Relaxed structures from a DFT study of cyclo[CH(SiI2)CHCHCHCH] adsorbed on Si-terminated C54-TiSi2(111)

They can include metastable forms and reference structures, such as a clean host or a free molecule. Learned potentials proposed many of the starting structures, and made any amorphous part.

A slab (C5H5I2Si49Ti24), relaxed in rev-vdW-DF2 with the first 30 atoms held:
85
Lattice="11.8869 0 0 -3.2621 11.4608 0 0 0 25" pbc="T T F"
Si 0.07 2.651 6
Si 6.014 2.651 6
Si 2.945 6.471 6
Si 8.889 6.471 6
Si -0.123 10.292 6
Si 5.82 10.292 6
Si 3.042 1.896 6.934
Si 8.986 1.896 6.934
Si -0.026 5.716 6.934
Si 5.917 5.716 6.934
Si 2.849 9.536 6.934
Si 8.792 9.536 6.934
Ti 5.072 0.384 7.256
Ti 11.016 0.384 7.256
Ti 2.004 4.204 7.256
Ti 7.947 4.204 7.256
Ti -1.065 8.024 7.256
Ti 4.879 8.024 7.256
Ti -0.968 3.448 8.19
Ti 4.975 3.448 8.19
Ti 1.907 7.269 8.19
Ti 7.85 7.269 8.19
Ti -1.162 11.089 8.19
Ti 4.782 11.089 8.19
Si 1.062 1.936 8.512
Si 7.005 1.936 8.512
Si 3.937 5.757 8.512
Si 9.88 5.757 8.512
Si 0.868 9.577 8.512
Si 6.812 9.577 8.512
Si 0.913 5.011 9.443
Si 3.993 1.211 9.468
Si 9.935 1.207 9.452
Si 6.874 5.016 9.468
Si -2.154 8.857 9.45
Si 3.807 8.856 9.461
Si 8.873 3.449 9.728
Si -0.158 7.275 9.709
Si 5.798 7.26 9.737
Si 2.737 11.099 9.735
Si 8.673 11.105 9.73
Si 2.943 3.452 9.801
Si 5.896 2.673 10.496
Si 2.807 6.525 10.528
Si 8.761 6.532 10.539
Si -0.25 10.335 10.515
Si 5.699 10.348 10.543
Si -0.044 2.721 10.638
Ti -1.099 5.017 11.071
Ti 1.795 8.826 11.117
Ti 7.74 8.829 11.131
Ti 2.013 1.193 11.159
Ti 7.955 1.2 11.151
Ti 4.864 4.988 11.16
Ti 10.867 0.429 11.892
Ti 4.927 0.47 11.882
Ti 7.851 4.237 11.912
Ti -1.204 8.088 11.894
Ti 4.731 8.062 11.904
Ti 1.824 4.22 11.964
Si 0.788 6.57 12.163
Si -2.322 10.389 12.241
Si 3.612 10.393 12.242
Si 9.953 2.771 12.277
Si 6.71 6.548 12.252
Si 5.94 2.756 12.802
Si 3.161 6.303 12.925
Si 9.063 6.389 12.898
Si 5.938 10.242 12.91
Si 0.006 10.27 12.858
Si 3.512 2.452 13.047
Si 0.41 2.307 13.19
Si 1.698 4.459 14.493
C 3.238 2.148 15.032
C 0.842 1.912 15.113
C 1.504 0.583 15.266
C 2.852 0.721 15.254
H -2.304 11.103 15.357
H 0.314 11.375 15.376
H 4.156 2.475 15.541
C 1.969 2.893 15.503
I -0.287 5.586 15.616
H -0.093 2.046 15.676
I 3.652 5.938 15.702
H 1.994 3.068 16.593

A slab (C5H5I2Si49Ti24), relaxed in rev-vdW-DF2 with the first 30 atoms held:
85
Lattice="11.8869 0 0 -3.2621 11.4608 0 0 0 25" pbc="T T F"
Si 0.07 2.651 6
Si 6.014 2.651 6
Si 2.945 6.471 6
Si 8.889 6.471 6
Si -0.123 10.292 6
Si 5.82 10.292 6
Si 3.042 1.896 6.934
Si 8.986 1.896 6.934
Si -0.026 5.716 6.934
Si 5.917 5.716 6.934
Si 2.849 9.536 6.934
Si 8.792 9.536 6.934
Ti 5.072 0.384 7.256
Ti 11.016 0.384 7.256
Ti 2.004 4.204 7.256
Ti 7.947 4.204 7.256
Ti -1.065 8.024 7.256
Ti 4.879 8.024 7.256
Ti -0.968 3.448 8.19
Ti 4.975 3.448 8.19
Ti 1.907 7.269 8.19
Ti 7.85 7.269 8.19
Ti -1.162 11.089 8.19
Ti 4.782 11.089 8.19
Si 1.062 1.936 8.512
Si 7.005 1.936 8.512
Si 3.937 5.757 8.512
Si 9.88 5.757 8.512
Si 0.868 9.577 8.512
Si 6.812 9.577 8.512
Si 6.857 5.045 9.444
Si 3.991 1.205 9.456
Si 9.939 1.211 9.458
Si 0.93 5.031 9.452
Si -2.144 8.853 9.458
Si 3.799 8.853 9.458
Si 2.928 3.452 9.732
Si 8.85 3.454 9.735
Si -0.15 7.272 9.733
Si 5.799 7.285 9.732
Si 2.72 11.091 9.733
Si 8.675 11.099 9.74
Si -0.034 2.702 10.528
Si 5.898 2.712 10.55
Si 2.819 6.524 10.522
Si 8.761 6.524 10.549
Si -0.252 10.336 10.543
Si 5.704 10.334 10.534
Ti 1.996 1.187 11.141
Ti 7.929 1.168 11.104
Ti -1.07 5 11.114
Ti 4.861 5.011 11.139
Ti 1.796 8.823 11.129
Ti 7.738 8.824 11.132
Ti 10.88 0.449 11.904
Ti 4.928 0.451 11.904
Ti 1.862 4.273 11.882
Ti -1.221 8.088 11.894
Ti 4.742 8.087 11.896
Ti 7.813 4.257 11.965
Si 9.739 2.729 12.241
Si 6.718 6.572 12.245
Si 3.822 2.76 12.252
Si 0.72 6.567 12.27
Si -2.326 10.385 12.27
Si 3.616 10.39 12.251
Si 0.175 2.643 12.891
Si 6.145 2.595 12.919
Si 3.053 6.44 12.869
Si 9.096 6.351 12.934
Si 0.011 10.247 12.903
Si 5.946 10.264 12.89
Si 8.194 3.861 14.511
H 4.822 7.082 15.404
I 8.512 1.511 15.513
H 3.63 4.656 15.479
I 10.329 5.059 15.53
C 5.34 6.133 15.543
C 4.7 4.833 15.585
C 6.683 5.978 15.735
C 5.65 3.875 15.807
H 7.431 6.767 15.791
C 6.979 4.533 15.9
H 5.484 2.81 15.96
H 7.543 4.288 16.815

A slab (C5H5I2Si49Ti24), relaxed in rev-vdW-DF2 with the first 30 atoms held:
85
Lattice="11.8869 0 0 -3.2621 11.4608 0 0 0 25" pbc="T T F"
Si 0.07 2.651 6
Si 6.014 2.651 6
Si 2.945 6.471 6
Si 8.889 6.471 6
Si -0.123 10.292 6
Si 5.82 10.292 6
Si 3.042 1.896 6.934
Si 8.986 1.896 6.934
Si -0.026 5.716 6.934
Si 5.917 5.716 6.934
Si 2.849 9.536 6.934
Si 8.792 9.536 6.934
Ti 5.072 0.384 7.256
Ti 11.016 0.384 7.256
Ti 2.004 4.204 7.256
Ti 7.947 4.204 7.256
Ti -1.065 8.024 7.256
Ti 4.879 8.024 7.256
Ti -0.968 3.448 8.19
Ti 4.975 3.448 8.19
Ti 1.907 7.269 8.19
Ti 7.85 7.269 8.19
Ti -1.162 11.089 8.19
Ti 4.782 11.089 8.19
Si 1.062 1.936 8.512
Si 7.005 1.936 8.512
Si 3.937 5.757 8.512
Si 9.88 5.757 8.512
Si 0.868 9.577 8.512
Si 6.812 9.577 8.512
Si 3.989 1.215 9.448
Si 9.926 1.207 9.465
Si 0.916 5.026 9.455
Si 6.873 5.029 9.463
Si -2.143 8.85 9.458
Si 3.795 8.864 9.465
Si 2.916 3.451 9.731
Si 8.865 3.453 9.742
Si -0.144 7.279 9.729
Si 5.79 7.266 9.717
Si 2.727 11.098 9.748
Si 8.685 11.093 9.733
Si -0.055 2.702 10.541
Si 5.895 2.691 10.547
Si 2.804 6.535 10.527
Si 8.782 6.523 10.525
Si -0.237 10.341 10.543
Si 5.721 10.307 10.522
Ti 1.999 1.183 11.116
Ti -1.075 5.013 11.148
Ti 4.844 5.002 11.113
Ti 1.814 8.839 11.144
Ti 7.929 1.135 11.187
Ti 7.753 8.827 11.163
Ti 4.905 0.447 11.88
Ti 10.901 0.463 11.864
Ti 1.872 4.279 11.897
Ti 7.818 4.266 11.902
Ti -1.208 8.085 11.894
Ti 4.758 8.08 11.912
Si 6.664 6.543 12.23
Si 3.822 2.749 12.264
Si 9.747 2.731 12.278
Si 0.787 6.593 12.257
Si -2.327 10.388 12.278
Si 3.467 10.278 12.738
Si 0.215 2.622 12.901
Si 6.167 2.586 12.899
Si 3.1 6.449 12.926
Si 8.979 6.456 12.898
Si 0.009 10.238 12.903
Si 5.923 10.337 12.942
Si 5.051 7.916 14.45
C 3.421 10.353 14.79
C 5.751 10.613 14.977
H 2.446 9.954 15.106
C 7.008 0.291 15.183
C 8.353 0.449 15.25
H 6.262 1.073 15.327
C 4.656 9.585 15.3
H 8.885 1.387 15.41
H 6.744 10.435 15.408
I 3.41 6.33 15.817
I 7.179 7.328 15.79
H 4.582 9.439 16.396

A slab (C5H5I2Si49Ti24), relaxed in rev-vdW-DF2 with the first 30 atoms held:
85
Lattice="11.8869 0 0 -3.2621 11.4608 0 0 0 25" pbc="T T F"
Si 0.07 2.651 6
Si 6.014 2.651 6
Si 2.945 6.471 6
Si 8.889 6.471 6
Si -0.123 10.292 6
Si 5.82 10.292 6
Si 3.042 1.896 6.934
Si 8.986 1.896 6.934
Si -0.026 5.716 6.934
Si 5.917 5.716 6.934
Si 2.849 9.536 6.934
Si 8.792 9.536 6.934
Ti 5.072 0.384 7.256
Ti 11.016 0.384 7.256
Ti 2.004 4.204 7.256
Ti 7.947 4.204 7.256
Ti -1.065 8.024 7.256
Ti 4.879 8.024 7.256
Ti -0.968 3.448 8.19
Ti 4.975 3.448 8.19
Ti 1.907 7.269 8.19
Ti 7.85 7.269 8.19
Ti -1.162 11.089 8.19
Ti 4.782 11.089 8.19
Si 1.062 1.936 8.512
Si 7.005 1.936 8.512
Si 3.937 5.757 8.512
Si 9.88 5.757 8.512
Si 0.868 9.577 8.512
Si 6.812 9.577 8.512
Si 3.98 1.229 9.441
Si 9.941 1.212 9.456
Si 0.92 5.036 9.453
Si 6.872 5.031 9.461
Si -2.144 8.846 9.458
Si 3.799 8.853 9.455
Si 2.919 3.466 9.724
Si 8.869 3.455 9.741
Si -0.153 7.272 9.73
Si 5.798 7.275 9.74
Si 2.709 11.1 9.737
Si 8.678 11.094 9.727
Si -0.058 2.71 10.527
Si 5.908 2.689 10.546
Si 2.832 6.505 10.542
Si 8.761 6.522 10.544
Si 5.72 10.334 10.52
Si -0.242 10.371 10.561
Ti 1.975 1.198 11.104
Ti 7.954 1.169 11.137
Ti -1.077 5.007 11.13
Ti 4.87 4.992 11.142
Ti 1.788 8.807 11.096
Ti 7.754 8.833 11.153
Ti 10.89 0.441 11.888
Ti 1.853 4.278 11.886
Ti 7.804 4.264 11.901
Ti -1.204 8.088 11.9
Ti 4.751 8.095 11.897
Ti 4.948 0.45 11.986
Si 3.792 2.747 12.225
Si 3.599 10.355 12.21
Si 9.741 2.741 12.285
Si 0.744 6.572 12.251
Si 6.688 6.566 12.274
Si -2.253 10.41 12.261
Si 0.194 2.608 12.877
Si 6.126 2.639 12.938
Si 9.026 6.427 12.904
Si 3.071 6.469 12.903
Si 5.896 10.321 12.904
Si 0.092 10.174 12.955
Si 5.504 0.116 14.501
H 2.208 3.428 15.142
H 4.588 4.679 15.342
C 3.156 2.937 15.361
C 4.43 3.609 15.477
I 7.9 0.1 15.613
H 2.56 0.831 15.605
C 3.331 1.6 15.605
I 1.362 9.349 15.605
C 5.4 2.684 15.771
C 4.765 1.344 15.865
H 6.446 2.882 15.993
H 4.986 0.795 16.794

A slab (C5H5I2Si49Ti24), relaxed in rev-vdW-DF2 with the first 30 atoms held:
85
Lattice="11.8869 0 0 -3.2621 11.4608 0 0 0 25" pbc="T T F"
Si 0.07 2.651 6
Si 6.014 2.651 6
Si 2.945 6.471 6
Si 8.889 6.471 6
Si -0.123 10.292 6
Si 5.82 10.292 6
Si 3.042 1.896 6.934
Si 8.986 1.896 6.934
Si -0.026 5.716 6.934
Si 5.917 5.716 6.934
Si 2.849 9.536 6.934
Si 8.792 9.536 6.934
Ti 5.072 0.384 7.256
Ti 11.016 0.384 7.256
Ti 2.004 4.204 7.256
Ti 7.947 4.204 7.256
Ti -1.065 8.024 7.256
Ti 4.879 8.024 7.256
Ti -0.968 3.448 8.19
Ti 4.975 3.448 8.19
Ti 1.907 7.269 8.19
Ti 7.85 7.269 8.19
Ti -1.162 11.089 8.19
Ti 4.782 11.089 8.19
Si 1.062 1.936 8.512
Si 7.005 1.936 8.512
Si 3.937 5.757 8.512
Si 9.88 5.757 8.512
Si 0.868 9.577 8.512
Si 6.812 9.577 8.512
Si 9.935 1.21 9.447
Si 3.974 1.199 9.461
Si 0.926 5.035 9.453
Si 6.863 5.024 9.471
Si 3.818 8.845 9.458
Si -2.151 8.855 9.454
Si 8.865 3.458 9.728
Si -0.154 7.272 9.741
Si 5.798 7.274 9.74
Si 2.716 11.081 9.714
Si 8.682 11.103 9.723
Si 2.933 3.45 9.764
Si -0.063 2.719 10.538
Si 5.865 2.663 10.469
Si 2.832 6.495 10.538
Si 8.764 6.524 10.543
Si 5.713 10.351 10.527
Si -0.227 10.314 10.661
Ti 1.986 1.179 11.126
Ti 7.944 1.188 11.113
Ti -1.072 5.018 11.118
Ti 1.827 8.794 11.097
Ti 7.735 8.831 11.13
Ti 4.853 4.955 11.193
Ti 4.93 0.421 11.906
Ti 10.865 0.453 11.87
Ti 1.848 4.272 11.885
Ti 7.821 4.268 11.895
Ti -1.203 8.117 11.91
Ti 4.752 8.084 11.91
Si -2.295 10.391 12.219
Si 9.797 2.759 12.254
Si 0.749 6.598 12.273
Si 6.694 6.557 12.259
Si 3.597 10.381 12.262
Si 6.052 2.65 12.779
Si 0.278 2.527 12.894
Si 3.576 2.571 12.876
Si 3.086 6.416 12.894
Si 9.046 6.434 12.903
Si 5.926 10.275 12.891
Si -0.256 10.859 13.262
Si 5.473 0.249 14.433
C 3.423 2.346 14.881
C 2.749 0.038 15.136
C 1.97 2.244 15.223
C 1.584 0.943 15.311
H 3.943 3.204 15.334
C 3.959 0.97 15.368
H 1.33 3.111 15.393
H 0.568 0.593 15.502
I 7.4 1.532 15.585
I 2.456 9.448 15.617
H -0.526 10.602 15.773
H 4.192 1.032 16.448
